Relaxed structures from a DFT study of the reaction Ga-O-H* + Hf(NMe2)4 → Ga-O-Hf(NMe2)3* + HNMe2 (next cycle's ligand exchange; following O-H* + GaMe3 → O-GaMe2* + CH4 and then O-GaMe2* + H2O → O-GaMe(OH)* + CH4 and then O-GaMe(OH)* + H2O → O-Ga(OH)2* + CH4; the grafted Ga is bonded to one O and one OH of the surface) on α-cristobalite SiO2(101) with 4.9 single silanols per nm²

They can include metastable forms and reference structures, such as a clean host or a free molecule. Learned potentials proposed many of the starting structures, and made any amorphous part.

A slab (C6GaH34HfN3O66Si32), relaxed in r2SCAN+rVV10 with the first 40 atoms held:
143
Lattice="12.8567 0 0 -2.0524 12.6918 0 0 0 27.5" pbc="T T F"
H 7.08 2.814 6
H 3.353 5.987 6
H -0.375 9.16 6
H 8.755 12.333 6
H 1.73 0.184 6.474
H 10.859 3.357 6.474
H 7.132 6.53 6.474
H 3.405 9.703 6.474
O 5.86 1.102 7.332
O 2.133 4.275 7.332
O 11.262 7.448 7.332
O 7.535 10.621 7.332
Si 6.589 2.542 7.355
Si 2.862 5.715 7.355
Si -0.866 8.888 7.355
Si 8.264 12.061 7.355
Si 2.254 0.294 7.843
O 9.266 0.518 7.774
Si 11.383 3.467 7.843
O 5.539 3.691 7.774
Si 7.656 6.64 7.843
O 1.812 6.864 7.774
Si 3.929 9.813 7.843
O 10.942 10.037 7.774
O 0 2.816 7.898
O 9.129 5.989 7.898
O 5.402 9.162 7.898
O 1.675 12.335 7.898
Si 5.232 0.017 8.345
O 2.383 1.84 8.29
Si 1.505 3.19 8.345
O 11.512 5.013 8.29
Si 10.634 6.363 8.345
O 7.785 8.186 8.29
Si 6.907 9.536 8.345
O 4.058 11.358 8.29
O 7.806 2.577 8.414
O 4.078 5.75 8.414
O 0.351 8.923 8.414
O 9.48 12.096 8.414
Si 1.644 8.063 8.848
Si 9.106 1.719 8.857
O 10.408 2.673 8.866
Si 5.377 4.898 8.86
O 6.685 5.845 8.862
O 2.953 9.013 8.866
Si 10.782 11.238 8.853
O -0.775 12.196 8.863
O 5.225 0.657 9.83
O 1.551 3.831 9.819
O 10.647 6.996 9.829
O 6.98 10.147 9.833
O 1.379 7.473 10.325
O 8.921 1.154 10.367
O 5.181 4.388 10.381
O 10.599 10.667 10.352
O 0.084 2.145 11.204
Si 0.868 3.563 11.247
O 5.51 8.465 11.232
O 1.756 11.656 11.249
Si 4.563 0.392 11.277
O 9.229 5.314 11.263
Si 9.998 6.742 11.28
Si 6.317 9.861 11.268
O 5.285 11.082 11.549
O -0.171 4.76 11.558
O 8.979 7.941 11.639
O 3.574 1.597 11.681
Si 1.91 7.652 11.841
Si 9.398 1.346 11.906
Si 5.635 4.581 11.927
Si 11.091 10.87 11.884
O 3.381 7.008 11.962
O 7.111 3.966 12.143
O -0.305 10.239 12.124
O 10.879 0.767 12.157
O 2.05 9.206 12.242
O 9.452 2.9 12.328
O -1.651 12.437 12.262
O 5.774 0.381 12.367
Si 12.437 1.126 12.367
O 2.006 3.586 12.39
Si 8.658 4.306 12.402
O 5.726 6.124 12.415
O 11.171 6.75 12.395
Si 4.866 7.505 12.38
O 7.44 9.889 12.428
Si 1.247 10.607 12.396
Si -0.377 5.862 12.724
Si 5.044 12.214 12.655
O 8.363 0.495 12.84
Si 3.331 2.749 12.808
O 4.604 3.746 12.848
O 0.9 6.851 12.829
Si 8.797 9.07 12.796
O 10.028 10.113 12.833
O -0.172 1.844 13.814
O 4.887 8.357 13.752
O 1.52 11.243 13.834
O 8.848 5.001 13.865
O -0.695 5.093 14.129
H 4.901 10.411 14.054
O 4.659 11.366 14.057
H 0.735 1.792 14.154
H -0.436 4.163 14.179
H 9.757 5.065 14.186
O 2.971 2.133 14.252
H 8.374 7.482 14.297
O 8.697 8.387 14.259
H 4.09 5.514 14.619
H 4.433 7.935 14.617
H 3.651 1.594 14.729
H -0.711 8.098 14.835
H 2.44 6.111 14.852
Ga 2.862 11.567 14.983
C 3.398 5.95 15.35
H -0.075 9.69 15.268
O 4.846 0.629 15.393
C -0.373 8.722 15.672
H 5.938 6.565 15.818
N 3.921 7.212 15.879
H 3.258 5.199 16.14
H 5.311 0.878 16.195
H 0.087 6.102 16.165
O 3.139 10.334 16.226
H -1.238 8.874 16.332
N 0.731 8.109 16.382
C 5.215 6.988 16.529
Hf 2.619 8.589 16.837
C 0.398 6.809 16.942
H 5.632 7.931 16.893
H 5.134 6.298 17.378
H 1.272 6.366 17.447
H -0.402 6.879 17.691
H 4.694 9.643 18.498
N 2.972 8.469 18.832
C 4.162 9.148 19.317
H 1.31 7.407 19.553
H 4.863 8.45 19.797
C 2.219 7.886 19.92
H 3.91 9.925 20.054
H 2.806 7.129 20.46
H 1.92 8.648 20.654

A slab (C6GaH34HfN3O66Si32), relaxed in r2SCAN+rVV10 with the first 40 atoms held:
143
Lattice="12.8567 0 0 -2.0524 12.6918 0 0 0 27.5" pbc="T T F"
H 7.08 2.814 6
H 3.353 5.987 6
H -0.375 9.16 6
H 8.755 12.333 6
H 1.73 0.184 6.474
H 10.859 3.357 6.474
H 7.132 6.53 6.474
H 3.405 9.703 6.474
O 5.86 1.102 7.332
O 2.133 4.275 7.332
O 11.262 7.448 7.332
O 7.535 10.621 7.332
Si 6.589 2.542 7.355
Si 2.862 5.715 7.355
Si -0.866 8.888 7.355
Si 8.264 12.061 7.355
Si 2.254 0.294 7.843
O 9.266 0.518 7.774
Si 11.383 3.467 7.843
O 5.539 3.691 7.774
Si 7.656 6.64 7.843
O 1.812 6.864 7.774
Si 3.929 9.813 7.843
O 10.942 10.037 7.774
O 0 2.816 7.898
O 9.129 5.989 7.898
O 5.402 9.162 7.898
O 1.675 12.335 7.898
Si 5.232 0.017 8.345
O 2.383 1.84 8.29
Si 1.505 3.19 8.345
O 11.512 5.013 8.29
Si 10.634 6.363 8.345
O 7.785 8.186 8.29
Si 6.907 9.536 8.345
O 4.058 11.358 8.29
O 7.806 2.577 8.414
O 4.078 5.75 8.414
O 0.351 8.923 8.414
O 9.48 12.096 8.414
Si 1.644 8.063 8.848
Si 9.106 1.719 8.857
O 10.408 2.673 8.866
Si 5.377 4.898 8.86
O 6.685 5.844 8.862
O 2.953 9.013 8.866
Si 10.781 11.238 8.853
O -0.775 12.196 8.863
O 5.225 0.657 9.83
O 1.55 3.83 9.819
O 10.648 6.995 9.829
O 6.982 10.148 9.832
O 1.379 7.472 10.325
O 8.921 1.154 10.367
O 5.18 4.388 10.381
O 10.598 10.667 10.351
O 0.084 2.145 11.205
Si 0.868 3.563 11.248
O 5.513 8.463 11.227
O 1.756 11.655 11.248
Si 4.564 0.391 11.277
O 9.234 5.312 11.264
Si 10.001 6.741 11.281
Si 6.318 9.86 11.267
O 5.285 11.079 11.55
O -0.17 4.76 11.56
O 8.981 7.939 11.639
O 3.576 1.596 11.681
Si 1.912 7.651 11.84
Si 9.398 1.344 11.907
Si 5.636 4.581 11.927
Si 11.091 10.869 11.883
O 3.383 7.008 11.959
O 7.112 3.967 12.141
O -0.305 10.237 12.12
O 10.879 0.766 12.157
O 2.05 9.205 12.24
O 9.451 2.898 12.331
O -1.651 12.436 12.262
O 5.775 0.379 12.367
Si 12.437 1.125 12.368
O 2.007 3.585 12.39
Si 8.659 4.305 12.403
O 5.727 6.124 12.414
O 11.175 6.752 12.395
Si 4.868 7.505 12.377
O 7.44 9.887 12.427
Si 1.247 10.606 12.395
Si -0.375 5.863 12.727
Si 5.043 12.211 12.656
O 8.363 0.491 12.839
Si 3.332 2.748 12.808
O 4.606 3.746 12.848
O 0.903 6.85 12.83
Si 8.797 9.068 12.796
O 10.027 10.112 12.833
O 4.889 8.359 13.747
O -0.172 1.842 13.815
O 1.517 11.241 13.833
O 8.847 5.002 13.865
H 4.898 10.405 14.049
O -0.694 5.095 14.131
O 4.657 11.36 14.056
H 0.735 1.789 14.155
H -0.433 4.166 14.184
H 9.755 5.063 14.19
O 2.974 2.133 14.253
H 8.379 7.478 14.296
O 8.699 8.385 14.259
H 4.111 5.511 14.624
H 4.441 7.935 14.618
H 3.653 1.591 14.728
H 2.461 6.107 14.862
H -0.706 8.066 14.891
Ga 2.86 11.563 14.982
H -0.05 9.655 15.303
O 4.847 0.625 15.392
C 3.422 5.95 15.356
C -0.352 8.693 15.719
H 5.964 6.571 15.795
N 3.947 7.215 15.876
H 5.301 0.871 16.2
H 3.287 5.203 16.15
H 0.099 6.073 16.197
O 3.13 10.332 16.228
N 0.757 8.074 16.417
H -1.206 8.857 16.389
C 5.248 6.995 16.513
Hf 2.644 8.581 16.848
H 5.667 7.94 16.869
C 0.425 6.773 16.975
H 5.177 6.308 17.365
H 1.302 6.322 17.465
H -0.367 6.843 17.734
H 4.718 9.675 18.479
N 3.028 8.465 18.838
C 4.206 9.174 19.307
H 1.41 7.35 19.577
H 4.928 8.495 19.783
C 2.309 7.855 19.933
H 3.945 9.949 20.042
H 2.927 7.114 20.462
H 1.997 8.604 20.675

A slab (C6GaH34HfN3O66Si32), relaxed in r2SCAN+rVV10 with the first 40 atoms held:
143
Lattice="12.8567 0 0 -2.0524 12.6918 0 0 0 27.5" pbc="T T F"
H 7.08 2.814 6
H 3.353 5.987 6
H -0.375 9.16 6
H 8.755 12.333 6
H 1.73 0.184 6.474
H 10.859 3.357 6.474
H 7.132 6.53 6.474
H 3.405 9.703 6.474
O 5.86 1.102 7.332
O 2.133 4.275 7.332
O 11.262 7.448 7.332
O 7.535 10.621 7.332
Si 6.589 2.542 7.355
Si 2.862 5.715 7.355
Si -0.866 8.888 7.355
Si 8.264 12.061 7.355
Si 2.254 0.294 7.843
O 9.266 0.518 7.774
Si 11.383 3.467 7.843
O 5.539 3.691 7.774
Si 7.656 6.64 7.843
O 1.812 6.864 7.774
Si 3.929 9.813 7.843
O 10.942 10.037 7.774
O 0 2.816 7.898
O 9.129 5.989 7.898
O 5.402 9.162 7.898
O 1.675 12.335 7.898
Si 5.232 0.017 8.345
O 2.383 1.84 8.29
Si 1.505 3.19 8.345
O 11.512 5.013 8.29
Si 10.634 6.363 8.345
O 7.785 8.186 8.29
Si 6.907 9.536 8.345
O 4.058 11.358 8.29
O 7.806 2.577 8.414
O 4.078 5.75 8.414
O 0.351 8.923 8.414
O 9.48 12.096 8.414
Si 1.644 8.063 8.848
Si 9.106 1.719 8.856
O 10.408 2.673 8.866
Si 5.377 4.897 8.859
O 6.685 5.844 8.862
O 2.953 9.013 8.866
Si 10.782 11.238 8.853
O -0.775 12.196 8.863
O 5.226 0.658 9.829
O 1.55 3.832 9.819
O 10.646 6.994 9.83
O 6.979 10.147 9.833
O 1.382 7.474 10.326
O 8.922 1.153 10.366
O 5.179 4.383 10.379
O 10.599 10.667 10.352
O 0.086 2.146 11.204
Si 0.87 3.564 11.248
O 5.514 8.463 11.235
O 1.76 11.654 11.246
Si 4.565 0.392 11.277
O 9.23 5.315 11.267
Si 10.001 6.742 11.283
Si 6.319 9.861 11.269
O -0.168 4.761 11.562
O 8.983 7.942 11.643
O 5.286 11.08 11.554
O 3.574 1.593 11.682
Si 1.914 7.652 11.841
Si 9.402 1.345 11.903
Si 5.638 4.573 11.924
Si 11.095 10.871 11.882
O 3.384 7.007 11.962
O 7.114 3.957 12.135
O -0.302 10.237 12.119
O 10.882 0.764 12.152
O 2.056 9.207 12.242
O 9.459 2.899 12.325
O -1.645 12.438 12.261
O 5.776 0.382 12.367
Si 12.44 1.125 12.366
O 2.01 3.585 12.389
Si 8.659 4.302 12.402
O 5.73 6.116 12.409
O 11.174 6.749 12.398
Si 4.871 7.497 12.379
O 7.443 9.89 12.428
Si 1.25 10.606 12.394
Si -0.373 5.864 12.729
Si 5.046 12.217 12.656
O 8.367 0.496 12.838
Si 3.332 2.746 12.808
O 4.609 3.739 12.848
O 0.903 6.855 12.83
Si 8.801 9.073 12.798
O 10.033 10.115 12.834
O -0.172 1.841 13.813
O 4.899 8.341 13.756
O 1.518 11.245 13.831
O 8.838 4.99 13.868
O -0.683 5.099 14.136
H 4.914 10.426 14.072
O 4.662 11.376 14.062
H 0.733 1.788 14.156
H -0.429 4.167 14.185
H 9.744 5.068 14.193
O 2.972 2.132 14.253
H 8.335 7.512 14.316
O 8.706 8.398 14.264
H 4.063 5.503 14.603
H 4.445 7.922 14.611
H 3.649 1.594 14.732
H 2.419 6.105 14.867
H -0.726 8.06 14.893
Ga 2.86 11.563 14.982
C 3.384 5.934 15.349
H -0.072 9.655 15.283
O 4.837 0.62 15.406
C -0.37 8.697 15.712
H 5.933 6.525 15.796
N 3.921 7.186 15.886
H 3.251 5.175 16.132
H 5.318 0.869 16.198
H 0.093 6.083 16.214
O 3.145 10.316 16.208
N 0.741 8.09 16.414
H -1.223 8.869 16.382
C 5.219 6.946 16.519
Hf 2.635 8.575 16.84
H 5.647 7.881 16.891
C 0.414 6.793 16.984
H 5.142 6.246 17.361
H 1.293 6.352 17.481
H -0.379 6.866 17.743
H 4.73 9.649 18.452
N 3.014 8.485 18.832
C 4.207 9.174 19.289
H 1.36 7.434 19.589
H 4.914 8.488 19.777
C 2.274 7.918 19.938
H 3.964 9.969 20.009
H 2.868 7.168 20.481
H 1.984 8.691 20.664

A slab (C6GaH34HfN3O66Si32), relaxed in r2SCAN+rVV10 with the first 40 atoms held:
143
Lattice="12.8567 0 0 -2.0524 12.6918 0 0 0 27.5" pbc="T T F"
H 7.08 2.814 6
H 3.353 5.987 6
H -0.375 9.16 6
H 8.755 12.333 6
H 1.73 0.184 6.474
H 10.859 3.357 6.474
H 7.132 6.53 6.474
H 3.405 9.703 6.474
O 5.86 1.102 7.332
O 2.133 4.275 7.332
O 11.262 7.448 7.332
O 7.535 10.621 7.332
Si 6.589 2.542 7.355
Si 2.862 5.715 7.355
Si -0.866 8.888 7.355
Si 8.264 12.061 7.355
Si 2.254 0.294 7.843
O 9.266 0.518 7.774
Si 11.383 3.467 7.843
O 5.539 3.691 7.774
Si 7.656 6.64 7.843
O 1.812 6.864 7.774
Si 3.929 9.813 7.843
O 10.942 10.037 7.774
O 0 2.816 7.898
O 9.129 5.989 7.898
O 5.402 9.162 7.898
O 1.675 12.335 7.898
Si 5.232 0.017 8.345
O 2.383 1.84 8.29
Si 1.505 3.19 8.345
O 11.512 5.013 8.29
Si 10.634 6.363 8.345
O 7.785 8.186 8.29
Si 6.907 9.536 8.345
O 4.058 11.358 8.29
O 7.806 2.577 8.414
O 4.078 5.75 8.414
O 0.351 8.923 8.414
O 9.48 12.096 8.414
Si 1.645 8.064 8.848
Si 10.778 11.238 8.848
Si 9.108 1.72 8.851
O 10.408 2.677 8.864
Si 5.377 4.895 8.859
O 6.682 5.846 8.863
O 2.954 9.014 8.866
O -0.774 12.19 8.865
O 5.246 0.654 9.828
O 1.562 3.83 9.821
O 10.654 7.001 9.827
O 6.946 10.14 9.842
O 1.399 7.481 10.332
O 10.548 10.664 10.337
O 8.946 1.141 10.354
O 5.187 4.358 10.373
O 0.142 2.117 11.205
O 9.224 5.322 11.246
Si 4.614 0.386 11.288
Si 0.907 3.544 11.26
Si 10.012 6.736 11.279
O 5.52 8.466 11.296
Si 6.322 9.867 11.3
O 1.83 11.639 11.27
O -0.141 4.726 11.595
O 5.305 11.083 11.641
O 3.6 1.576 11.676
O 9.002 7.937 11.655
Si 1.927 7.653 11.849
Si -1.747 10.843 11.843
Si 9.455 1.354 11.878
Si 5.668 4.536 11.912
O 3.397 7.006 11.982
O -0.284 10.187 11.966
O 10.928 0.752 12.129
O 7.144 3.912 12.112
O -1.605 12.4 12.247
O 9.532 2.915 12.271
O 2.07 9.202 12.274
O 5.827 0.42 12.371
Si 12.487 1.093 12.357
O 2.047 3.562 12.402
Si 8.685 4.287 12.375
O 5.771 6.085 12.37
O 11.189 6.718 12.388
Si 4.894 7.445 12.401
O 7.481 9.897 12.427
Si 1.233 10.593 12.371
Si -0.352 5.849 12.739
Si 5.094 12.26 12.713
O 8.419 0.547 12.832
Si 3.369 2.718 12.812
O 0.917 6.847 12.83
Si 8.831 9.073 12.801
O 10.088 10.086 12.84
O 4.645 3.715 12.854
O -0.122 1.785 13.816
O 1.311 11.233 13.827
O 8.853 4.953 13.851
O 4.989 8.122 13.866
H 0.792 1.749 14.137
H -0.39 4.194 14.238
O -0.667 5.116 14.164
H 9.759 5.066 14.166
O 4.762 11.593 14.188
O 3.03 2.078 14.254
O 8.732 8.422 14.28
H 4.251 8.625 14.279
H 8.198 7.628 14.372
H 5.154 10.732 14.382
H -0.212 9.209 14.535
H 3.703 1.493 14.689
H -1.055 7.663 14.715
Ga 2.571 11.397 15.124
H 5.746 0.796 15.167
C -0.691 8.542 15.254
O 3.233 9.633 15.307
O 4.874 0.489 15.424
H 11.279 9.052 15.654
H -0.357 11.153 15.983
N 0.225 8.171 16.32
H -0.63 6.268 16.615
Hf 2.026 9.001 16.69
H 0.164 12.681 16.705
C 0.158 11.592 16.835
N 1.536 11.089 16.917
C -0.372 7.167 17.187
H 4.923 8.43 17.456
H 11.565 7.541 17.658
H -0.401 11.358 17.747
H 4.302 0.144 17.883
H 0.32 6.865 17.979
C 2.252 11.751 18.021
H 3.293 11.419 18.056
N 3.01 8.346 18.326
C 4.453 8.215 18.418
H 4.743 7.197 18.712
H 1.786 11.512 18.984
H 4.871 8.906 19.164
H 1.276 8.225 19.518
C 2.355 8.056 19.585
H 2.509 7.013 19.896
H 2.737 8.701 20.388
